Relaxed surfaces of ScTiP (Pnma)

Miller indices refer to the conventional cell with roughly a = 6.8 Å, b = 3.6 Å, c = 8.1 Å. A slab's termination, or an adsorbate's site, needn't be the most stable one. Unless it was free, the lattice is the bulk crystal's, which may come from another functional.

A (301) slab (24 P, 24 Sc and 24 Ti atoms, net moment 3.9 μB), relaxed in r2SCAN+rVV10:
72
Lattice="3.6448 0 0 0 25.0764 0 0 0 27.3951" pbc="T T F"
P 0.911 5.201 7.621
Sc 2.734 13.23 7.735
Ti 0.911 22.509 7.864
Ti 0.911 10.759 8.084
P 0.911 20.07 8.214
Sc 0.911 0.539 8.295
Ti 2.734 18.3 8.3
Sc 2.734 3.46 8.383
Ti 2.734 6.627 8.471
P 2.734 9.222 8.666
Sc 0.911 15.749 8.942
P 2.734 23.763 9.057
P 0.911 12.89 9.626
Sc 2.734 21.114 9.851
Ti 0.911 5.261 10.104
P 0.911 2.69 10.273
Ti 0.911 18.608 10.277
Sc 0.911 8.396 10.398
Ti 2.734 0.908 10.494
Sc 2.734 11.118 10.553
P 2.734 16.924 10.627
Ti 2.734 14.3 10.735
Sc 0.911 23.516 11.079
P 2.734 6.519 11.244
P 0.911 20.721 11.819
Sc 2.734 3.78 12.014
Ti 0.911 12.979 12.228
P 0.911 10.388 12.414
Ti 0.911 1.307 12.473
Sc 0.911 16.164 12.492
Ti 2.734 8.653 12.75
Sc 2.734 18.85 12.712
P 2.734 24.675 12.814
Ti 2.734 22.064 12.982
Sc 0.911 6.165 13.246
P 2.734 14.29 13.39
P 0.911 3.407 14.005
Sc 2.734 11.532 14.149
Ti 0.911 20.71 14.413
Ti 0.911 9.044 14.645
P 0.911 18.098 14.581
Sc 0.911 23.924 14.683
Sc 2.734 1.534 14.904
Ti 2.734 16.391 14.922
P 2.734 7.309 14.981
Ti 2.734 4.718 15.167
Sc 0.911 13.918 15.381
P 2.734 22.052 15.576
P 0.911 11.178 16.151
Sc 2.734 19.257 16.316
Ti 0.911 3.398 16.66
P 0.911 0.773 16.768
Sc 0.911 6.58 16.842
Ti 0.911 16.789 16.901
Sc 2.734 9.301 16.997
P 2.734 15.008 17.122
Ti 2.734 24.166 17.118
Ti 2.734 12.436 17.291
Sc 0.911 21.66 17.544
P 2.734 4.807 17.769
P 0.911 19.011 18.338
Sc 2.734 1.949 18.453
P 0.911 8.476 18.729
Ti 0.911 11.07 18.924
Sc 0.911 14.237 19.012
Sc 2.734 17.158 19.1
Ti 0.911 24.473 19.095
P 2.734 22.704 19.181
Ti 2.734 6.938 19.311
Ti 2.734 20.265 19.531
Sc 0.911 4.467 19.66
P 2.734 12.497 19.774
